Relaxed structures: CuPd(110) on VC(110) (rock salt structure)

The metal film is strained to fit the substrate, and the learned potential PET-MAD placed it. DFT then relaxed the substrate's upper half and the film's two nearest planes, with the rest of the film rigid.

The strained film alone (12 Cu and 12 Pd atoms), relaxed in r2SCAN+rVV10:
24
Lattice="2.9262 4.1383 0 -5.8524 4.1383 0 0 0 26.7874" pbc="T T F"
Cu -0.75 0.986 14.873
Pd 0.708 3.067 14.89
Cu -1.724 3.78 14.883
Pd -4.172 4.432 14.881
Pd -0.258 5.847 14.906
Cu -2.708 6.498 14.9
Pd -1.222 2.381 16.976
Cu -3.663 3.082 16.995
Cu 0.239 4.449 16.989
Pd -2.195 5.144 17.004
Cu -4.637 5.825 16.976
Pd -3.178 7.898 16.997
Cu -0.7 1.017 19.11
Pd 0.763 3.086 19.11
Cu -1.676 3.776 19.11
Pd -4.114 4.466 19.11
Pd -0.213 5.845 19.11
Cu -2.651 6.535 19.11
Pd -1.188 2.397 21.207
Cu -3.626 3.086 21.207
Cu 0.275 4.466 21.207
Pd -2.163 5.155 21.207
Cu -4.602 5.845 21.207
Pd -3.139 7.914 21.207

The substrate's slab alone (18 C and 18 V atoms), relaxed in r2SCAN+rVV10:
36
Lattice="2.9262 4.1383 0 -5.8524 4.1383 0 0 0 26.7874" pbc="T T F"
C -2.925 2.072 5.5
C 0.002 2.072 5.5
C -2.925 6.21 5.5
V 0.001 0.001 5.727
V -2.925 4.139 5.727
V 0.001 4.139 5.727
V -1.462 2.07 6.954
V 1.464 2.07 6.954
C -4.389 4.139 6.979
C -1.463 4.139 6.979
C 1.464 4.139 6.979
V -1.462 6.209 6.954
V 0 0 8.469
C -2.926 2.069 8.469
C 0 2.069 8.469
V -2.926 4.138 8.469
V 0 4.138 8.469
C -2.926 6.207 8.469
V -1.463 2.071 9.921
V 1.463 2.071 9.921
C -4.389 4.139 9.919
C -1.463 4.139 9.919
C 1.463 4.139 9.919
V -1.463 6.209 9.921
C 0 2.068 11.416
V -2.926 4.137 11.445
V 0 4.137 11.445
V 2.926 4.137 11.445
C -2.926 6.207 11.416
C 0 6.207 11.416
V -1.463 2.068 12.667
V 1.463 2.069 12.667
V -1.463 6.207 12.667
C -4.39 4.137 12.895
C -1.464 4.137 12.895
C 1.463 4.137 12.895

The strained film alone (12 Cu and 12 Pd atoms), relaxed in r2SCAN+rVV10:
24
Lattice="2.9262 4.1383 0 -5.8524 4.1383 0 0 0 26.7874" pbc="T T F"
Cu -1.031 1.392 15.073
Pd 0.433 3.46 15.072
Cu -2.006 4.151 15.073
Pd -4.445 4.84 15.072
Pd -0.543 6.219 15.072
Cu -2.982 6.91 15.073
Cu 0.92 2.08 17.187
Pd -1.519 2.771 17.198
Cu -3.957 3.46 17.187
Pd 2.383 4.15 17.198
Cu -0.056 4.839 17.187
Pd -2.494 5.529 17.198
Cu -1.031 1.391 19.329
Pd 0.432 3.46 19.329
Cu -2.006 4.15 19.329
Pd -4.445 4.84 19.329
Pd -0.543 6.219 19.329
Cu -2.982 6.909 19.329
Cu 0.92 2.081 21.426
Pd -1.519 2.77 21.426
Cu -3.957 3.46 21.426
Pd 2.383 4.15 21.426
Cu -0.056 4.84 21.426
Pd -2.494 5.529 21.426
